Relaxed structures: P42/mnm FeGa3(001) on Fd-3m ZnGa2O4(100)

1 cell of FeGa3(001) on 1 of ZnGa2O4(100), with [100] along [011]; the film is strained by −4.6% and −4.6% in the plane and +5.2% along its normal. The learned potential PET-MAD placed the film on the substrate, for up to three pairs of terminations. DFT then relaxed up to 6 Å on each side of the interface, with the rest of the substrate held and the rest of the film rigid, and the same atoms of each slab alone.

The interface (14 Fe, 60 Ga, 36 O and 9 Zn atoms), relaxed in r2SCAN+rVV10:
119
Lattice="5.8848 0 0 0 5.8848 0 0 0 57.6" pbc="T T F"
O 1.332 3.342 7.237
O 4.409 5.254 7.625
Ga 5.814 4.226 7.708
Zn 2.412 2.984 8.704
Ga 4.343 5.882 9.426
O 5.83 1.241 9.554
O 2.846 1.336 9.643
O 0.041 4.487 9.641
O 2.821 4.586 9.78
Ga 1.335 0.024 9.87
Zn 5.871 2.815 10.707
O 4.246 0.009 11.586
O 1.597 0.03 11.748
Ga 2.969 1.47 11.738
Ga 2.954 4.426 11.738
O 1.618 2.926 11.822
O 4.271 2.94 11.822
Zn 5.804 0 12.783
O 2.942 1.605 13.717
O 2.942 4.279 13.717
Ga 1.471 2.942 13.812
Ga 4.414 2.942 13.812
O 0 1.605 13.907
O 0 4.279 13.907
Zn 2.942 0 14.852
O 1.337 2.942 15.798
O 4.548 2.942 15.798
Ga 0 1.471 15.893
Ga 0 4.414 15.893
O 1.337 0 15.988
O 4.548 0 15.988
Zn 2.942 2.942 16.933
O 0 1.337 17.878
O 0 4.548 17.878
Ga 1.471 0 17.973
Ga 4.414 0 17.973
O 2.942 1.337 18.068
O 2.942 4.548 18.068
Zn 0 2.942 19.014
O 1.605 0 19.959
O 4.279 0 19.959
Ga 2.942 1.471 20.054
O 1.605 2.942 20.149
O 4.279 2.942 20.149
Ga 2.942 4.414 20.054
Zn -0.001 5.875 21.085
O 2.936 1.599 22.032
O 2.937 4.282 22.027
Ga 1.465 2.947 22.129
Ga 4.399 2.94 22.133
O 5.874 1.59 22.232
O 5.867 4.283 22.239
Zn 2.958 5.88 23.174
O 1.335 2.938 24.078
O 4.513 2.934 24.102
Ga 5.879 1.456 24.188
Ga 5.855 4.396 24.224
O 1.368 5.838 24.338
O 4.515 5.875 24.395
Zn 2.908 3.023 25.3
O 0.085 1.385 26.092
O 5.87 4.53 26.2
Ga 1.527 5.847 26.315
Ga 4.451 0.043 26.447
Ga 0.252 2.962 27.364
Ga 2.941 3.379 27.704
Fe 2.885 0.052 28.23
Fe 4.514 1.561 28.541
Ga 0.759 0.695 28.809
Ga 2.816 1.897 30.013
Ga 1.824 4.521 30.007
Ga 4.505 5.547 29.995
Ga 5.616 2.834 30.194
Fe 5.754 4.65 31.748
Ga 0.799 0.79 31.759
Fe 1.682 2.84 31.795
Ga 3.703 3.776 31.88
Ga 5.733 2.813 33.406
Ga 1.718 4.689 33.392
Ga 2.781 1.733 33.55
Ga 4.653 5.758 33.545
Ga 0.772 0.793 35.171
Fe 4.621 1.704 35.173
Ga 3.714 3.742 35.169
Fe 2.815 5.785 35.177
Ga 2.78 1.733 36.799
Ga 4.653 5.748 36.797
Ga 5.734 2.807 36.943
Ga 1.71 4.684 36.954
Ga 0.777 0.804 38.57
Fe 1.679 2.841 38.573
Ga 3.722 3.738 38.569
Fe 5.76 4.649 38.572
Ga 5.733 2.813 40.2
Ga 1.718 4.689 40.187
Ga 2.781 1.733 40.345
Ga 4.653 5.758 40.341
Ga 0.772 0.793 41.966
Fe 4.621 1.704 41.968
Ga 3.714 3.742 41.964
Fe 2.815 5.785 41.972
Ga 2.78 1.733 43.594
Ga 4.653 5.748 43.592
Ga 5.734 2.807 43.738
Ga 1.71 4.684 43.749
Ga 0.75 0.814 45.384
Fe 1.666 2.853 45.362
Ga 3.72 3.739 45.371
Fe 5.774 4.633 45.373
Ga 5.701 2.806 47.049
Ga 1.725 4.723 47.018
Ga 2.779 1.744 47.093
Ga 4.732 5.66 47.184
Fe 2.925 5.877 48.678
Fe 4.599 1.663 48.8
Ga 0.881 0.859 49.114
Ga 3.17 3.593 49.061
Ga 5.626 3.353 50.043
Ga 4.618 5.666 50.302

The strained slab of P42/mnm FeGa3(001) alone (14 Fe and 42 Ga atoms), relaxed in r2SCAN+rVV10:
56
Lattice="5.8848 0 0 0 5.8848 0 0 0 38.4" pbc="T T F"
Ga 4.493 5.642 7.515
Ga 5.476 3.34 7.69
Ga 0.749 0.786 8.73
Ga 3.127 3.586 8.801
Fe 4.514 1.65 8.969
Fe 2.8 5.811 9.126
Ga 2.637 1.724 10.623
Ga 4.578 5.652 10.645
Ga 5.594 2.772 10.774
Ga 1.601 4.681 10.803
Ga 0.657 0.777 12.402
Fe 1.567 2.803 12.416
Ga 3.606 3.687 12.406
Fe 5.631 4.627 12.41
Ga 5.617 2.778 14.034
Ga 1.601 4.654 14.02
Ga 2.664 1.698 14.178
Ga 4.536 5.722 14.174
Ga 0.656 0.758 15.799
Fe 4.505 1.668 15.802
Ga 3.598 3.707 15.798
Fe 2.699 5.749 15.806
Ga 2.664 1.698 17.428
Ga 4.536 5.713 17.425
Ga 5.617 2.771 17.572
Ga 1.594 4.649 17.583
Ga 0.661 0.769 19.198
Fe 1.562 2.805 19.201
Ga 3.606 3.703 19.198
Fe 5.644 4.614 19.2
Ga 5.617 2.778 20.829
Ga 1.601 4.654 20.815
Ga 2.664 1.698 20.973
Ga 4.536 5.722 20.969
Ga 0.656 0.758 22.594
Fe 4.505 1.668 22.597
Ga 3.598 3.707 22.593
Fe 2.699 5.749 22.601
Ga 2.664 1.698 24.223
Ga 4.536 5.713 24.22
Ga 5.617 2.771 24.367
Ga 1.594 4.649 24.378
Ga 0.634 0.779 26.013
Fe 1.55 2.817 25.99
Ga 3.603 3.703 25.999
Fe 5.658 4.598 26.002
Ga 1.609 4.687 27.647
Ga 2.662 1.709 27.721
Ga 5.584 2.77 27.677
Ga 4.616 5.625 27.812
Fe 2.808 5.841 29.307
Fe 4.483 1.627 29.429
Ga 0.765 0.824 29.742
Ga 3.054 3.557 29.69
Ga 5.51 3.317 30.671
Ga 4.502 5.63 30.931

The interface (14 Fe, 60 Ga, 36 O and 9 Zn atoms), relaxed in r2SCAN+rVV10:
119
Lattice="5.8848 0 0 0 5.8848 0 0 0 56" pbc="T T F"
O 1.43 2.676 6.571
O 4.224 3.878 6.59
Ga 5.842 3.439 6.933
Zn 2.922 2.997 7.626
O 5.827 1.24 8.728
O 0.058 4.543 8.68
Ga 1.42 0.058 8.931
O 2.95 1.308 8.853
O 2.896 4.616 8.935
Ga 4.431 5.833 8.877
Zn 0.006 2.873 9.857
O 4.273 5.873 10.836
O 1.605 0.027 10.864
Ga 2.963 1.48 10.889
Ga 2.927 4.418 10.908
O 1.61 2.937 10.986
O 4.279 2.945 10.983
Zn 5.872 0.001 11.972
O 2.942 1.605 12.884
O 2.942 4.279 12.884
Ga 1.471 2.942 12.979
Ga 4.414 2.942 12.979
O 0 1.605 13.074
O 0 4.279 13.074
Zn 2.942 0 14.019
O 1.337 2.942 14.965
O 4.548 2.942 14.965
Ga 0 1.471 15.06
Ga 0 4.414 15.06
O 1.337 0 15.155
O 4.548 0 15.155
Zn 2.942 2.942 16.1
O 0 1.337 17.045
O 0 4.548 17.045
Ga 1.471 0 17.14
Ga 4.414 0 17.14
O 2.942 1.337 17.235
O 2.942 4.548 17.235
Zn 0 2.942 18.181
O 1.605 0 19.126
O 4.279 0 19.126
Ga 2.942 1.471 19.221
Ga 2.942 4.414 19.221
O 1.605 2.942 19.316
O 4.279 2.942 19.316
Zn 0.001 0.062 20.253
O 2.943 1.597 21.218
O 2.943 4.286 21.195
Ga 1.478 2.931 21.299
Ga 4.413 2.936 21.284
O 0.015 4.291 21.304
O 0.011 1.625 21.443
Zn 3.006 5.87 22.387
O 4.525 3.042 23.247
Ga 5.875 4.526 23.196
O 1.311 3.045 23.275
O 4.638 0.018 23.448
Ga 5.814 1.531 23.507
O 1.378 5.874 23.586
Zn 2.929 2.952 24.393
Ga 1.733 0.07 25.487
O 2.931 1.494 25.704
O 2.942 4.45 25.684
Ga 0.088 2.121 26.057
Ga 4.729 4.404 26.392
Ga 4.103 1.1 27.317
Ga 1.535 3.966 27.298
Fe 0.243 0.035 27.452
Fe 1.986 1.775 27.592
Ga 2.157 5.848 29.099
Ga 0.266 1.906 29.177
Ga 3.184 2.929 29.275
Ga 5.09 4.834 29.316
Ga 4.112 0.933 30.884
Fe 5.03 2.96 30.91
Ga 1.177 3.889 30.907
Fe 3.208 4.785 30.917
Ga 3.181 2.945 32.53
Ga 5.057 4.814 32.517
Ga 0.241 1.864 32.67
Ga 2.101 5.877 32.675
Fe 0.268 0.027 34.302
Ga 4.11 0.926 34.294
Fe 2.071 1.833 34.298
Ga 1.161 3.868 34.295
Ga 0.232 1.864 35.922
Ga 2.101 5.876 35.924
Ga 3.175 2.945 36.068
Ga 5.052 4.806 36.079
Ga 4.106 0.934 37.694
Fe 5.017 2.971 37.696
Ga 1.172 3.873 37.694
Fe 3.209 4.775 37.698
Ga 3.181 2.945 39.325
Ga 5.057 4.814 39.312
Ga 0.241 1.864 39.465
Ga 2.101 5.877 39.47
Fe 0.268 0.027 41.097
Ga 4.11 0.926 41.089
Fe 2.071 1.833 41.093
Ga 1.161 3.868 41.09
Ga 0.232 1.864 42.716
Ga 2.101 5.876 42.719
Ga 3.175 2.945 42.863
Ga 5.052 4.806 42.874
Ga 4.106 0.931 44.495
Fe 5.001 2.986 44.498
Ga 1.182 3.847 44.509
Fe 3.22 4.763 44.486
Ga 5.09 4.821 46.143
Ga 3.174 2.912 46.173
Ga 2.112 5.875 46.217
Ga 0.143 1.944 46.308
Fe 0.359 0.136 47.803
Fe 2.03 1.811 47.925
Ga 3.96 0.382 48.186
Ga 1.227 3.978 48.239
Ga 3.72 2.838 49.168
Ga 0.149 1.83 49.427

The interface (14 Fe, 60 Ga, 36 O and 9 Zn atoms), relaxed in r2SCAN+rVV10:
119
Lattice="5.8848 0 0 0 5.8848 0 0 0 57.6" pbc="T T F"
O 1.43 2.676 6.666
O 4.224 3.878 6.685
Ga 5.842 3.439 7.028
Zn 2.922 2.997 7.721
O 5.827 1.24 8.823
O 0.058 4.543 8.774
O 2.95 1.308 8.947
Ga 1.42 0.058 9.026
O 2.896 4.616 9.029
Ga 4.431 5.833 8.972
Zn 0.006 2.873 9.952
O 4.273 5.873 10.931
O 1.605 0.027 10.959
Ga 2.963 1.48 10.984
Ga 2.927 4.418 11.002
O 1.61 2.937 11.081
O 4.279 2.945 11.078
Zn 5.872 0.001 12.067
O 2.942 1.605 12.979
O 2.942 4.279 12.979
Ga 1.471 2.942 13.074
Ga 4.414 2.942 13.074
O 0 1.605 13.169
O 0 4.279 13.169
Zn 2.942 0 14.114
O 1.337 2.942 15.059
O 4.548 2.942 15.059
O 1.337 0 15.249
O 4.548 0 15.249
Ga 0 1.471 15.154
Ga 0 4.414 15.154
Zn 2.942 2.942 16.195
O 0 1.337 17.14
O 0 4.548 17.14
Ga 1.471 0 17.235
Ga 4.414 0 17.235
O 2.942 1.337 17.33
O 2.942 4.548 17.33
Zn 0 2.942 18.275
O 1.605 0 19.221
O 4.279 0 19.221
Ga 2.942 1.471 19.316
Ga 2.942 4.414 19.316
O 1.605 2.942 19.41
O 4.279 2.942 19.41
Zn 5.884 0.004 20.317
O 2.937 1.603 21.33
O 2.937 4.284 21.33
Ga 1.472 2.943 21.375
Ga 4.408 2.943 21.377
O 0.012 4.281 21.444
O 0.012 1.607 21.452
Zn 2.964 0.002 22.535
Ga 5.854 1.419 23.387
O 1.237 2.948 23.392
O 4.588 2.95 23.382
Ga 5.857 4.477 23.372
O 4.635 0.003 23.545
O 1.336 0.003 23.781
Zn 2.909 2.981 24.358
O 2.944 1.597 25.739
Ga 1.921 0.028 25.765
O 2.901 4.334 25.751
Ga 3.249 2.925 27.066
Ga 0.032 0.831 27.308
Ga 0.987 2.906 28.837
Ga 3.822 5.654 28.817
Fe 4.782 1.889 28.967
Fe 3.123 3.538 29.231
Ga 2.941 1.751 30.706
Ga 4.924 3.719 30.699
Ga 0.027 0.771 30.805
Ga 1.924 4.743 30.854
Ga 3.924 5.696 32.445
Fe 1.887 0.716 32.47
Ga 0.965 2.747 32.461
Fe 0.071 4.787 32.473
Ga 0.035 0.747 34.073
Ga 1.91 4.762 34.086
Ga 2.991 1.81 34.231
Ga 4.851 3.682 34.226
Fe 4.824 1.844 35.858
Ga 0.982 2.743 35.85
Fe 3.02 3.65 35.854
Ga 3.931 5.686 35.852
Ga 2.991 1.809 37.48
Ga 4.86 3.682 37.477
Ga 0.04 0.739 37.635
Ga 1.917 4.762 37.624
Fe 1.883 0.707 39.254
Ga 0.986 2.751 39.25
Fe 0.075 4.789 39.252
Ga 3.92 5.691 39.25
Ga 0.035 0.747 40.868
Ga 1.91 4.762 40.881
Ga 2.991 1.81 41.026
Ga 4.851 3.682 41.021
Ga 0.982 2.743 42.645
Fe 3.02 3.65 42.649
Ga 3.931 5.686 42.647
Fe 4.824 1.844 42.653
Ga 2.991 1.809 44.275
Ga 4.86 3.682 44.273
Ga 0.04 0.739 44.43
Ga 1.917 4.762 44.419
Ga 0.978 2.747 46.046
Fe 1.87 0.696 46.051
Fe 0.089 4.801 46.052
Ga 3.921 5.69 46.053
Ga 0.024 0.76 47.712
Ga 1.929 4.735 47.713
Ga 2.925 1.751 47.838
Ga 4.922 3.744 47.842
Fe 4.735 1.931 49.419
Fe 3.108 3.558 49.417
Ga 0.98 2.744 49.674
Ga 3.921 5.687 49.679
Ga 0.103 0.675 50.954
Ga 1.85 4.814 50.952

The strained slab of P42/mnm FeGa3(001) alone (14 Fe and 42 Ga atoms), relaxed in r2SCAN+rVV10:
56
Lattice="5.8848 0 0 0 5.8848 0 0 0 38.4" pbc="T T F"
Ga 2.873 1.887 7.531
Ga 0.572 0.899 7.707
Ga 3.9 5.629 8.742
Ga 0.815 3.251 8.813
Fe 4.766 1.863 8.986
Fe 3.04 3.58 9.141
Ga 4.84 3.74 10.638
Ga 2.884 1.799 10.659
Ga 0.002 0.784 10.79
Ga 1.91 4.778 10.817
Fe 1.858 0.747 12.427
Ga 0.926 2.776 12.417
Fe 0.033 4.811 12.432
Ga 3.889 5.714 12.413
Ga 5.884 0.771 14.035
Ga 1.875 4.786 14.049
Ga 2.956 1.834 14.193
Ga 4.816 3.706 14.189
Fe 4.788 1.868 15.82
Ga 0.946 2.767 15.813
Fe 2.985 3.674 15.817
Ga 3.896 5.71 15.814
Ga 2.955 1.833 17.443
Ga 4.825 3.706 17.44
Ga 0.004 0.763 17.598
Ga 1.882 4.787 17.587
Fe 1.848 0.732 19.216
Ga 0.95 2.775 19.212
Fe 0.039 4.813 19.215
Ga 3.884 5.715 19.213
Ga 5.884 0.771 20.83
Ga 1.875 4.786 20.844
Ga 2.956 1.834 20.988
Ga 4.816 3.706 20.984
Fe 4.788 1.868 22.616
Ga 0.946 2.767 22.608
Fe 2.985 3.674 22.612
Ga 3.896 5.71 22.609
Ga 2.955 1.833 24.238
Ga 4.825 3.706 24.235
Ga 0.004 0.763 24.393
Ga 1.882 4.787 24.382
Fe 1.835 0.72 26.013
Ga 0.943 2.771 26.009
Fe 0.054 4.825 26.014
Ga 3.885 5.714 26.016
Ga 5.874 0.784 27.674
Ga 1.894 4.759 27.675
Ga 2.89 1.775 27.8
Ga 4.886 3.768 27.805
Fe 4.7 1.956 29.381
Fe 3.073 3.582 29.38
Ga 0.945 2.768 29.636
Ga 3.885 5.711 29.641
Ga 0.068 0.699 30.917
Ga 1.814 4.838 30.914
